Relaxed point defects in BaIn4O7 (Cmcm)

Each is one defect in a periodic cell, named by the atoms that it adds and removes. Nearby atoms may have rearranged, and its site needn't be the most stable one. Unless it was free, the lattice is the bulk crystal's, which may come from another functional.

O in place of one In atom (Ba10In39O71, charge -2, atomic moments summing to 0.9 μB), loosely relaxed in r2SCAN:
120
Lattice="-8.2403 -5.3865 0 8.2403 -5.3865 0 0 0 19.0514" pbc="T T T"
O -3.28 -3.586 0.718
O 3.281 -3.588 0.721
O -0.003 -3.478 0.681
O -1.629 -8.901 0.776
O 1.631 -8.9 0.774
In -3.37 -7.576 1.269
In 3.371 -7.575 1.268
In 0.001 -7.281 1.345
In -1.611 -2.204 1.262
In 1.609 -2.216 1.267
O -4.964 -6.168 2.049
O 4.962 -6.161 2.047
O -1.873 -6.326 2.064
O 1.871 -6.328 2.072
O 0.002 -0.757 2.059
In -6.576 -4.715 2.607
In 6.578 -4.71 2.615
In -3.152 -4.704 2.686
In 3.158 -4.707 2.691
O 0.001 -8.674 3.017
O -4.892 -3.407 3.052
O 4.896 -3.4 3.059
O -1.836 -3.128 3.094
O 1.829 -3.143 3.103
O -0.046 -4.819 4.03
Ba 1.702 -7.458 4.649
Ba -1.685 -7.43 4.649
Ba 0 -2.119 4.599
Ba -4.929 -7.274 4.744
Ba 4.936 -7.278 4.747
O -6.605 -5.297 4.737
O 6.612 -5.302 4.737
O -3.193 -5.327 4.809
O 3.203 -5.334 4.808
O 0.036 -5.524 5.197
O 0.004 -8.658 6.418
O -4.941 -3.284 6.448
O 4.95 -3.279 6.443
O -1.603 -3.279 6.515
O 1.613 -3.274 6.515
In -6.596 -4.682 6.745
In 6.603 -4.678 6.74
In -3.27 -4.649 6.787
In 3.277 -4.649 6.781
In 0.005 -4.619 7.13
O -4.928 -6.131 7.469
O -1.63 -6.142 7.527
O 1.639 -6.142 7.53
O 4.938 -6.131 7.469
O 0.004 -0.736 7.474
In -3.284 -7.506 8.226
In 0.004 -7.549 8.221
In 3.292 -7.503 8.227
In -1.658 -2.042 8.259
In 1.667 -2.044 8.259
O -1.647 -8.942 8.699
O 1.655 -8.943 8.7
O -3.282 -3.508 8.718
O 3.293 -3.511 8.716
O 0.004 -3.436 8.831
O -3.287 -7.236 10.336
O 0.003 -7.247 10.329
O 3.294 -7.236 10.337
O -1.653 -1.814 10.372
O 1.662 -1.815 10.372
In -1.644 -8.658 10.792
In 1.652 -8.658 10.792
In -3.291 -3.252 10.806
In 3.3 -3.254 10.805
In 0.004 -3.223 10.883
O 0.004 -10.002 11.606
O -4.931 -4.616 11.602
O -1.64 -4.613 11.608
O 1.646 -4.614 11.608
O 4.939 -4.617 11.601
In -3.29 -6.108 12.236
In 0.003 -6.113 12.229
In 3.296 -6.108 12.237
In -6.578 -6.085 12.263
In 6.586 -6.085 12.263
O -4.939 -7.494 12.602
O -1.644 -7.499 12.587
O 1.651 -7.499 12.587
O 4.947 -7.493 12.604
O 0.004 -2.077 12.643
Ba 0.002 -8.806 14.292
O -3.296 -5.472 14.256
O 0.003 -5.479 14.257
O 3.301 -5.471 14.256
O -6.592 -5.442 14.271
O 6.596 -5.441 14.271
Ba -1.65 -3.454 14.285
Ba 1.654 -3.453 14.285
Ba -4.94 -3.438 14.285
Ba 4.946 -3.436 14.284
O -4.947 -7.479 15.907
O 4.949 -7.478 15.905
O 0.002 -2.076 15.923
O -1.636 -7.484 15.954
O 1.639 -7.483 15.953
In -6.582 -6.073 16.327
In -3.298 -6.101 16.323
In 0.001 -6.08 16.338
In 3.3 -6.1 16.322
In 6.584 -6.072 16.325
O 0.001 -9.973 16.906
O -4.938 -4.601 16.878
O -1.657 -4.603 16.864
O 1.659 -4.603 16.864
O 4.94 -4.601 16.878
In -3.289 -3.24 17.716
In 0.001 -3.2 17.722
In 3.289 -3.241 17.719
In -1.632 -8.611 17.784
In 1.634 -8.611 17.782
O -3.311 -7.244 18.179
O 0.001 -7.164 18.239
O 3.311 -7.241 18.179
O -1.684 -1.799 18.179
O 1.685 -1.802 18.182

Ba in place of one O atom (Ba11In40O69, charge +2), loosely relaxed in r2SCAN:
120
Lattice="-8.2403 -5.3865 0 8.2403 -5.3865 0 0 0 19.0514" pbc="T T T"
In 4.971 -5.365 0.019
O -1.874 -9.207 0.568
O 3.471 -3.762 0.657
O 1.775 -8.997 0.76
O 0.061 -3.636 0.76
O -3.211 -3.516 0.819
In -3.217 -7.521 1.276
In 1.764 -2.282 1.267
In -1.476 -2.237 1.344
In 3.318 -7.597 1.374
In 0.127 -7.531 1.401
O -4.87 -6.249 2.022
O 4.92 -6.198 1.992
O 0.257 -0.943 2.008
O -1.727 -6.126 2.146
O 1.839 -6.143 2.184
In -6.389 -4.852 2.563
In -3.21 -4.695 2.74
In 0.073 -4.752 2.762
In 3.348 -4.695 2.91
Ba 6.879 -4.654 3.113
O -4.897 -3.397 3.1
O 1.699 -3.358 3.073
O -1.556 -3.311 3.133
O 4.812 -3.158 3.114
O -6.805 -5.16 4.619
Ba 1.658 -7.386 4.796
Ba -4.994 -7.249 4.821
O -3.321 -5.251 4.836
O 0.047 -5.307 4.817
Ba 4.93 -7.489 4.89
Ba -1.69 -7.179 4.876
O 3.347 -5.424 4.874
Ba 0.053 -2.075 4.878
O 6.567 -5.646 5.259
O -0.042 -8.66 6.454
O -4.994 -3.327 6.503
O -1.638 -3.344 6.529
O 1.68 -3.319 6.505
O 4.938 -3.26 6.477
In -6.653 -4.673 6.843
In -3.324 -4.687 6.935
In 0.032 -4.696 6.915
In 3.324 -4.686 6.874
In 6.561 -4.676 7.021
O -4.966 -6.147 7.435
O -1.661 -6.165 7.473
O 1.621 -6.172 7.462
O 0.1 -0.783 7.535
O 4.868 -6.18 7.6
In -3.31 -7.503 8.283
In 0.001 -7.507 8.279
In 3.272 -7.516 8.298
In -1.65 -2.138 8.282
In 1.662 -2.122 8.3
O -1.648 -8.905 8.786
O 1.621 -8.913 8.754
O -3.309 -3.542 8.774
O 0.01 -3.535 8.771
O 3.309 -3.524 8.764
O -3.286 -7.2 10.368
O 0 -7.206 10.374
O 3.29 -7.229 10.389
O -1.642 -1.828 10.366
O 1.663 -1.833 10.392
In 1.644 -8.618 10.847
In -1.641 -8.603 10.866
In -3.291 -3.226 10.854
In 0.008 -3.227 10.851
In 3.309 -3.229 10.851
O 0.006 -9.965 11.661
O -4.937 -4.583 11.669
O -1.636 -4.577 11.67
O 1.661 -4.582 11.663
O 4.962 -4.575 11.662
In -3.285 -6.051 12.247
In 3.308 -6.067 12.241
In 6.601 -6.062 12.24
In -6.581 -6.062 12.251
In 0.018 -6.057 12.254
O -4.92 -7.439 12.636
O -1.636 -7.428 12.642
O 1.662 -7.444 12.641
O 4.961 -7.442 12.642
O 0.005 -2.052 12.638
Ba 0.033 -8.766 14.273
O -6.587 -5.424 14.304
O -3.266 -5.413 14.31
O 0.044 -5.424 14.313
O 3.334 -5.391 14.274
O 6.606 -5.391 14.283
Ba -4.917 -3.418 14.278
Ba -1.623 -3.413 14.283
Ba 1.666 -3.383 14.264
Ba 4.972 -3.361 14.266
O -4.911 -7.37 15.926
O -1.587 -7.374 15.959
O 1.711 -7.45 16.038
O 4.993 -7.423 16.02
O 0.015 -2.059 16.037
In 3.311 -6.056 16.244
In -6.574 -6.032 16.318
In -3.252 -6.004 16.331
In 0.076 -6.029 16.33
In 6.668 -6.044 16.255
O 0.042 -9.938 16.928
O 1.707 -4.558 16.914
O 4.958 -4.598 17.036
O -4.895 -4.516 16.995
O -1.596 -4.514 17.004
In -1.517 -8.461 17.717
In 3.301 -3.105 17.675
In 1.692 -8.63 17.765
In 0.067 -3.258 17.757
In -3.245 -3.202 17.795
O -3.26 -7.153 18.223
O 0.107 -7.183 18.325
O 1.677 -1.831 18.25
O 3.503 -6.933 18.367
O -1.756 -1.541 18.379

Ba in place of one O atom (Ba11In40O69, charge +4), loosely relaxed in r2SCAN:
120
Lattice="-8.2403 -5.3865 0 8.2403 -5.3865 0 0 0 19.0514" pbc="T T T"
Ba -1.029 -5.096 0.187
O 1.709 -9.029 0.834
O -3.234 -3.582 0.757
O 3.258 -3.53 0.806
O -1.659 -9.032 0.859
In 3.291 -7.568 1.283
In 1.73 -1.981 1.295
In -1.738 -1.934 1.29
In 0.051 -7.793 1.394
In -3.299 -7.614 1.353
O -4.924 -6.169 2.135
O 1.485 -6.162 2.059
O 4.895 -6.187 2.086
O -0.01 -0.845 2.051
O -1.685 -6.317 2.224
In 3.26 -4.702 2.718
In -6.528 -4.708 2.831
In -3.289 -4.705 2.804
In 6.556 -4.685 2.839
O -1.441 -3.464 2.766
O 1.557 -3.314 2.935
O 4.889 -3.356 3.118
O -4.894 -3.288 3.073
O 0.022 -8.803 3.19
In 0.124 -4.832 3.192
O 3.205 -5.342 4.713
Ba -4.948 -7.367 4.827
Ba 4.937 -7.345 4.825
O -6.572 -5.344 4.807
O -3.26 -5.313 4.779
O 6.564 -5.348 4.8
Ba -0.011 -1.921 4.817
Ba 1.665 -7.454 4.885
Ba -1.687 -7.427 4.881
O -0.014 -5.491 5.048
O -1.636 -3.307 6.444
O 1.619 -3.314 6.437
O -0.008 -8.741 6.478
O -4.933 -3.326 6.467
O 4.916 -3.343 6.461
In 3.262 -4.702 6.829
In -6.583 -4.712 6.899
In -3.284 -4.691 6.858
In 6.574 -4.709 6.894
In -0.01 -4.692 6.988
O -4.944 -6.18 7.41
O 4.925 -6.181 7.383
O -0.006 -0.798 7.421
O -1.678 -6.184 7.467
O 1.663 -6.184 7.461
In -1.658 -2.138 8.244
In 1.651 -2.145 8.244
In -0.007 -7.554 8.254
In -3.309 -7.535 8.255
In 3.296 -7.523 8.261
O -1.664 -8.939 8.733
O 1.654 -8.934 8.732
O -3.29 -3.533 8.716
O 3.279 -3.546 8.709
O -0.004 -3.524 8.754
O -3.303 -7.224 10.332
O -0.002 -7.225 10.321
O 3.298 -7.215 10.337
O -1.654 -1.822 10.32
O 1.649 -1.827 10.32
In -1.657 -8.613 10.813
In 1.656 -8.611 10.813
In -3.299 -3.228 10.803
In -0.002 -3.212 10.825
In 3.293 -3.235 10.797
O 0.002 -9.961 11.608
O -4.93 -4.576 11.62
O -1.651 -4.578 11.611
O 1.653 -4.578 11.622
O 4.924 -4.577 11.633
In -6.585 -6.051 12.172
In -3.301 -6.064 12.198
In -0.001 -6.065 12.156
In 3.297 -6.056 12.214
In 6.587 -6.051 12.171
O -4.947 -7.438 12.587
O -1.648 -7.434 12.597
O 1.652 -7.431 12.599
O 4.946 -7.427 12.591
O 0.001 -2.032 12.593
Ba 0.006 -8.798 14.197
O -6.541 -5.364 14.213
O 0.011 -5.384 14.191
O 6.559 -5.357 14.204
Ba -4.924 -3.356 14.23
Ba -1.664 -3.4 14.175
Ba 1.671 -3.387 14.17
Ba 4.937 -3.368 14.237
O -3.305 -5.437 14.275
O 3.289 -5.426 14.32
O 0.021 -1.849 15.723
O -1.633 -7.451 16.013
O 1.661 -7.457 16.005
O -4.966 -7.44 16.039
O 5 -7.38 16
In 0.028 -6.105 16.109
In -6.533 -5.955 16.201
In 6.585 -5.957 16.184
In -3.294 -6.07 16.257
In 3.299 -6.052 16.309
O -1.617 -4.551 16.848
O -0.002 -9.969 16.971
O -4.936 -4.564 16.958
O 1.536 -4.595 17.015
O 4.945 -4.564 17.007
In 0.107 -3.046 17.327
In -3.353 -3.178 17.708
In -1.636 -8.639 17.791
In 1.636 -8.624 17.778
In 3.34 -3.211 17.786
O 3.284 -7.191 18.267
O -3.193 -7.116 18.332
O -1.473 -2.055 18.291
O 1.589 -1.887 18.278
O -0.007 -7.252 18.355

Ba in place of one O atom (Ba11In40O69, charge +3, atomic moments summing to 0.7 μB), loosely relaxed in r2SCAN:
120
Lattice="-8.2403 -5.3865 0 8.2403 -5.3865 0 0 0 19.0514" pbc="T T T"
In 5.009 -5.355 0.035
O -1.793 -9.147 0.594
O 3.492 -3.798 0.67
O 0.065 -3.664 0.781
O -3.213 -3.541 0.845
O 1.598 -8.905 0.86
In 0.091 -7.321 1.232
In -3.218 -7.559 1.259
In 1.769 -2.31 1.261
In 3.306 -7.601 1.384
In -1.461 -2.248 1.354
O -4.813 -6.24 1.998
O 4.918 -6.186 2.003
O 0.285 -0.962 2.024
O -1.593 -6.223 2.141
O 1.736 -6.183 2.187
In -6.341 -4.888 2.562
In -3.183 -4.716 2.736
In 0.106 -4.714 2.832
In 3.391 -4.693 2.922
O -3.391 -8.543 3.12
Ba 6.971 -4.59 3.094
O -4.893 -3.402 3.09
O 1.745 -3.356 3.08
O -1.55 -3.332 3.136
O -6.826 -5.137 4.594
Ba 1.639 -7.405 4.8
Ba -4.981 -7.254 4.827
O 0.049 -5.313 4.844
O -3.319 -5.247 4.804
Ba 4.945 -7.484 4.884
Ba -1.698 -7.171 4.913
O 3.324 -5.433 4.863
Ba 0.041 -2.051 4.899
O 6.552 -5.611 5.202
O -0.049 -8.668 6.445
O -4.995 -3.325 6.492
O -1.644 -3.342 6.523
O 1.676 -3.313 6.501
O 4.926 -3.264 6.474
In -6.653 -4.668 6.86
In -3.328 -4.68 6.939
In 0.029 -4.688 6.934
In 3.313 -4.688 6.882
In 6.551 -4.688 7.008
O 1.622 -6.179 7.448
O -4.972 -6.144 7.412
O -1.673 -6.163 7.466
O 0.087 -0.786 7.507
O 4.869 -6.185 7.564
In -3.317 -7.51 8.287
In -0.003 -7.515 8.278
In 3.27 -7.517 8.3
In -1.656 -2.142 8.286
In 1.658 -2.122 8.303
O -1.653 -8.909 8.775
O 1.619 -8.914 8.751
O -3.315 -3.539 8.773
O 0.006 -3.529 8.773
O 3.302 -3.526 8.762
O -3.291 -7.204 10.365
O -0.001 -7.209 10.364
O 3.288 -7.227 10.386
O -1.646 -1.828 10.365
O 1.659 -1.83 10.387
In 1.644 -8.617 10.847
In -1.644 -8.604 10.863
In -3.296 -3.225 10.856
In 0.006 -3.223 10.856
In 3.304 -3.23 10.852
O 0.003 -9.964 11.663
O -4.942 -4.582 11.674
O -1.641 -4.575 11.669
O 1.66 -4.58 11.662
O 4.96 -4.575 11.664
In -6.583 -6.062 12.249
In -3.286 -6.052 12.243
In 0.015 -6.059 12.236
In 3.304 -6.067 12.244
In 6.597 -6.063 12.238
O -4.923 -7.435 12.634
O -1.638 -7.427 12.637
O 1.658 -7.442 12.64
O 4.956 -7.439 12.644
O 0.002 -2.048 12.641
Ba 0.03 -8.78 14.261
O -6.588 -5.43 14.314
O -3.269 -5.407 14.313
O 0.041 -5.404 14.288
O 3.329 -5.391 14.284
O 6.603 -5.399 14.294
Ba -4.922 -3.418 14.28
Ba -1.629 -3.401 14.282
Ba 1.665 -3.371 14.262
Ba 4.97 -3.367 14.258
O -4.91 -7.37 15.934
O -1.597 -7.377 15.937
O 1.714 -7.459 16.035
O 4.989 -7.421 16.048
O 0.014 -2.065 16.066
In 3.307 -6.063 16.246
In 6.669 -6.053 16.257
In -6.575 -6.037 16.321
In -3.255 -6.006 16.323
In 0.075 -6.028 16.27
O 1.716 -4.566 16.923
O 0.044 -9.939 16.958
O -4.918 -4.518 17.046
O -1.606 -4.517 17.016
O 4.973 -4.603 17.068
In -1.536 -8.477 17.686
In 3.305 -3.123 17.672
In 1.687 -8.632 17.78
In 0.072 -3.287 17.768
In -3.245 -3.211 17.813
O -3.262 -7.164 18.22
O 0.092 -7.142 18.228
O 1.686 -1.857 18.264
O 3.483 -6.967 18.399
O -1.765 -1.536 18.415

Ba in place of one In atom (Ba11In39O70, charge -1), loosely relaxed in r2SCAN:
120
Lattice="-8.2403 -5.3865 0 8.2403 -5.3865 0 0 0 19.0514" pbc="T T T"
O -3.274 -3.539 0.744
O 3.278 -3.538 0.744
O 0.002 -3.334 0.709
O -1.639 -8.968 0.769
O 1.644 -8.967 0.769
In 0.002 -7.564 1.244
In -1.659 -2.055 1.238
In 1.663 -2.056 1.239
In -3.341 -7.55 1.25
In 3.345 -7.551 1.25
O -1.857 -6.288 2.016
O 1.862 -6.288 2.016
O -4.955 -6.099 2.045
O 4.959 -6.1 2.046
O 0.003 -0.709 2.114
In -6.587 -4.667 2.704
In -3.309 -4.66 2.68
In 3.313 -4.66 2.68
In 6.591 -4.667 2.704
Ba 0.002 -4.76 2.901
O 0.002 -8.63 3.075
O -4.943 -3.32 3.064
O 4.947 -3.32 3.063
O -1.859 -3.064 3.076
O 1.864 -3.064 3.076
Ba -1.689 -7.42 4.816
Ba 1.691 -7.419 4.816
Ba -4.904 -7.276 4.776
Ba 4.909 -7.275 4.776
O -6.594 -5.264 4.787
O -3.216 -5.282 4.758
O 3.22 -5.283 4.759
O 6.598 -5.264 4.787
Ba 0.001 -1.88 4.767
O 0.001 -5.592 5.242
O 0.002 -8.689 6.489
O -4.922 -3.3 6.483
O 4.926 -3.3 6.484
O -1.63 -3.243 6.479
O 1.633 -3.243 6.479
In -6.577 -4.675 6.843
In -3.255 -4.661 6.802
In 3.259 -4.661 6.802
In 6.582 -4.675 6.843
In 0.002 -4.651 6.999
O -4.947 -6.137 7.465
O 4.951 -6.136 7.466
O 0.002 -0.757 7.468
O -1.722 -6.159 7.577
O 1.726 -6.159 7.576
In -3.307 -7.506 8.268
In 0.002 -7.507 8.251
In 3.311 -7.506 8.268
In -1.656 -2.089 8.263
In 1.66 -2.09 8.263
O -1.648 -8.933 8.735
O 1.653 -8.933 8.735
O -3.279 -3.526 8.731
O 3.284 -3.526 8.731
O 0.002 -3.505 8.775
O -3.304 -7.258 10.37
O 3.308 -7.258 10.37
O 0.002 -7.247 10.351
O -1.644 -1.846 10.362
O 1.648 -1.846 10.362
In -1.646 -8.664 10.815
In 1.651 -8.664 10.815
In -3.287 -3.281 10.819
In 0.002 -3.26 10.849
In 3.292 -3.281 10.819
O 0.002 -10.016 11.616
O -4.936 -4.635 11.618
O -1.641 -4.63 11.62
O 1.645 -4.63 11.619
O 4.94 -4.636 11.617
In -6.588 -6.111 12.247
In -3.3 -6.124 12.244
In 0.002 -6.121 12.238
In 3.303 -6.124 12.244
In 6.592 -6.111 12.246
O -4.952 -7.509 12.612
O -1.646 -7.505 12.605
O 1.651 -7.505 12.605
O 4.957 -7.509 12.612
O 0.002 -2.107 12.626
Ba 0.002 -8.82 14.282
O -6.593 -5.456 14.261
O -3.295 -5.485 14.27
O 0.002 -5.493 14.273
O 3.299 -5.485 14.27
O 6.597 -5.457 14.261
Ba -4.939 -3.452 14.276
Ba -1.646 -3.472 14.278
Ba 1.65 -3.472 14.278
Ba 4.944 -3.452 14.275
O -4.943 -7.498 15.91
O 4.947 -7.498 15.91
O 0.002 -2.091 15.917
O -1.638 -7.494 15.951
O 1.643 -7.494 15.951
In -6.579 -6.096 16.287
In -3.293 -6.119 16.315
In 0.002 -6.099 16.332
In 3.298 -6.119 16.315
In 6.583 -6.095 16.287
O 0.003 -9.997 16.905
O -4.927 -4.62 16.894
O -1.638 -4.611 16.914
O 1.642 -4.611 16.914
O 4.932 -4.619 16.894
In -1.65 -8.665 17.743
In 1.655 -8.664 17.744
In -3.284 -3.258 17.715
In 3.288 -3.257 17.716
In 0.002 -3.196 17.72
O -3.298 -7.264 18.182
O 3.302 -7.264 18.182
O 0.002 -7.239 18.216
O -1.689 -1.788 18.17
O 1.692 -1.789 18.17

In in place of one O atom (Ba10In41O69, charge +1), loosely relaxed in r2SCAN:
120
Lattice="-8.2403 -5.3865 0 8.2403 -5.3865 0 0 0 19.0514" pbc="T T T"
In -1.342 -5.188 0.007
O -3.109 -3.736 0.686
O -1.618 -8.933 0.82
O 1.675 -8.945 0.789
O 3.276 -3.522 0.795
In -3.304 -7.585 1.322
In 0.072 -7.617 1.349
In 3.278 -7.486 1.278
In -1.702 -1.979 1.265
In 1.759 -1.955 1.317
O -1.614 -6.123 1.968
O -4.847 -6.152 2.143
O 1.612 -6.161 2.124
O 4.894 -6.185 2.073
O 0.012 -0.785 2.07
In 3.287 -4.696 2.718
In -6.557 -4.683 2.779
In -3.291 -4.674 2.782
In 6.607 -4.695 2.763
O -1.548 -3.33 2.941
In 0.066 -4.758 2.958
O -4.896 -3.275 3.03
O 1.596 -3.292 2.979
O 0.022 -8.7 3.136
O 4.947 -3.327 3.099
Ba -1.65 -7.399 4.84
Ba 1.674 -7.377 4.834
Ba -4.933 -7.348 4.797
Ba 4.956 -7.311 4.787
O -6.556 -5.311 4.804
O -3.248 -5.326 4.781
O 3.272 -5.307 4.765
O 6.596 -5.311 4.803
Ba 0.009 -1.909 4.792
O -0.004 -5.392 4.898
O -1.633 -3.282 6.443
O 1.641 -3.289 6.448
O 0.007 -8.694 6.474
O -4.921 -3.294 6.455
O 4.943 -3.302 6.465
In -3.277 -4.677 6.832
In 3.291 -4.683 6.828
In -6.574 -4.686 6.855
In 0.003 -4.676 6.893
In 6.594 -4.694 6.861
O -4.929 -6.166 7.437
O 4.941 -6.168 7.433
O 0.008 -0.779 7.448
O -1.65 -6.166 7.458
O 1.66 -6.164 7.461
In -3.296 -7.514 8.255
In 0.003 -7.517 8.255
In 3.305 -7.513 8.254
In -1.647 -2.123 8.25
In 1.653 -2.123 8.252
O -1.648 -8.929 8.727
O 1.658 -8.925 8.724
O -3.285 -3.537 8.72
O 0.002 -3.53 8.732
O 3.291 -3.539 8.719
O -3.299 -7.244 10.347
O -0.003 -7.244 10.344
O 3.295 -7.241 10.348
O -1.651 -1.847 10.344
O 1.646 -1.85 10.346
In -1.65 -8.652 10.814
In 1.647 -8.65 10.813
In -3.295 -3.261 10.811
In -0.003 -3.255 10.818
In 3.29 -3.264 10.81
O -0.004 -10.004 11.625
O -4.954 -4.614 11.613
O -1.649 -4.611 11.618
O 1.64 -4.616 11.613
O 4.943 -4.617 11.623
In -6.592 -6.1 12.226
In -3.301 -6.103 12.218
In -0.009 -6.098 12.214
In 3.287 -6.098 12.223
In 6.587 -6.097 12.225
O -4.945 -7.489 12.605
O -1.65 -7.487 12.607
O 1.634 -7.48 12.605
O 4.941 -7.483 12.603
O -0.007 -2.091 12.608
O -3.308 -5.436 14.234
O -0.019 -5.426 14.248
Ba -4.959 -3.424 14.25
Ba -0.007 -8.841 14.26
O -6.595 -5.467 14.273
O 3.274 -5.457 14.259
O 6.598 -5.47 14.283
Ba 4.941 -3.467 14.254
Ba -1.656 -3.408 14.27
Ba 1.647 -3.417 14.263
O 4.92 -7.423 15.927
O -4.952 -7.489 15.982
O -1.641 -7.479 15.965
O 1.625 -7.476 15.997
O 0.003 -2.089 16.019
In -3.35 -6.117 16.227
In 0.019 -6.081 16.221
In -6.594 -6.065 16.298
In 3.274 -6.055 16.296
In 6.588 -6.063 16.319
O -1.851 -4.707 16.947
O -4.98 -4.587 16.913
O 1.686 -4.596 16.88
O -0.004 -9.963 16.972
O 4.938 -4.576 16.967
In 1.64 -8.656 17.748
In -3.38 -3.179 17.677
In -1.652 -8.634 17.761
In 3.324 -3.249 17.761
In 0.111 -3.133 17.846
O 3.271 -7.22 18.247
O -1.69 -1.806 18.221
O -3.209 -7.107 18.291
O -0.127 -7.026 18.312
O 1.707 -1.774 18.268

In in place of one O atom (Ba10In41O69, charge +3), loosely relaxed in r2SCAN:
120
Lattice="-8.2403 -5.3865 0 8.2403 -5.3865 0 0 0 19.0514" pbc="T T T"
O -3.11 -3.784 0.686
O 1.672 -8.955 0.801
O -1.627 -8.945 0.84
O 3.309 -3.524 0.795
In -3.311 -7.61 1.345
In 0.075 -7.636 1.344
In 3.276 -7.492 1.276
In -1.706 -2.029 1.259
In 1.748 -1.978 1.311
O -1.596 -6.126 1.979
O 0.008 -0.812 2.049
O -4.9 -6.156 2.142
O 1.625 -6.166 2.113
O 4.928 -6.195 2.059
In 3.287 -4.695 2.737
In -6.554 -4.667 2.791
In -3.299 -4.664 2.784
In 6.608 -4.689 2.773
In 0.055 -4.752 2.918
O -1.548 -3.327 2.921
O 1.586 -3.299 2.935
O -4.894 -3.265 3.018
O 0.025 -8.711 3.128
O 4.939 -3.33 3.108
O -3.258 -5.322 4.749
O 3.274 -5.305 4.741
Ba -4.941 -7.352 4.806
Ba -1.65 -7.383 4.835
Ba 1.672 -7.366 4.835
Ba 4.954 -7.32 4.793
O -0.001 -5.369 4.85
O -6.564 -5.316 4.77
O 6.6 -5.323 4.765
Ba 0.009 -1.935 4.792
O -4.927 -3.304 6.442
O -1.638 -3.293 6.432
O 1.644 -3.298 6.437
O 0.005 -8.7 6.457
O 4.947 -3.309 6.452
In -3.281 -4.679 6.834
In 3.293 -4.681 6.835
In -6.578 -4.687 6.851
In 0.003 -4.679 6.882
In 6.596 -4.693 6.855
O -4.933 -6.17 7.401
O -1.65 -6.172 7.419
O 1.659 -6.169 7.424
O 4.944 -6.17 7.395
O 0.007 -0.784 7.407
In -1.646 -2.137 8.247
In 1.653 -2.135 8.25
In -3.294 -7.526 8.254
In 0.004 -7.531 8.255
In 3.303 -7.524 8.252
O -1.647 -8.932 8.72
O 1.658 -8.929 8.715
O -3.287 -3.538 8.711
O 0.003 -3.534 8.72
O 3.295 -3.539 8.712
O -3.295 -7.239 10.337
O 0 -7.24 10.335
O 3.297 -7.235 10.337
O -1.647 -1.842 10.333
O 1.651 -1.846 10.336
In -1.646 -8.642 10.815
In 1.65 -8.641 10.812
In -3.293 -3.25 10.809
In 3.294 -3.254 10.812
In 0.001 -3.247 10.816
O 0.001 -9.994 11.644
O -4.953 -4.605 11.623
O -1.645 -4.601 11.621
O 1.647 -4.602 11.625
O 4.95 -4.605 11.638
In -6.586 -6.091 12.224
In -3.293 -6.094 12.206
In -0.004 -6.088 12.208
In 3.288 -6.087 12.216
In 6.59 -6.086 12.219
O -4.939 -7.475 12.609
O -1.644 -7.475 12.61
O 1.639 -7.469 12.607
O 4.942 -7.466 12.601
O -0.002 -2.078 12.609
O -3.306 -5.424 14.231
Ba -4.959 -3.419 14.244
Ba -0.002 -8.845 14.261
O -6.585 -5.479 14.306
O 6.597 -5.466 14.308
O -0.009 -5.407 14.252
O 3.277 -5.439 14.269
Ba 4.95 -3.45 14.26
Ba -1.656 -3.39 14.257
Ba 1.655 -3.393 14.265
O -1.645 -7.459 16.003
O 1.626 -7.48 16.019
O 4.923 -7.403 15.954
O -4.922 -7.476 16.071
O 0.008 -2.086 16.056
In -3.341 -6.083 16.198
In 0.032 -6.087 16.194
In -6.597 -6.07 16.32
In 3.275 -6.057 16.271
In 6.601 -6.062 16.324
O -1.826 -4.654 16.927
O -4.987 -4.587 16.942
O 1.682 -4.614 16.917
O -0.009 -9.953 17.017
O 4.951 -4.543 17.022
In -3.393 -3.174 17.681
In 1.638 -8.658 17.757
In -1.649 -8.621 17.779
In 3.278 -3.311 17.767
In 0.054 -3.206 17.841
O 3.273 -7.219 18.27
O -0.112 -7.024 18.347
O -1.689 -1.823 18.255
O 1.666 -1.836 18.306
O -3.061 -6.909 18.416
In -1.534 -5.328 18.987
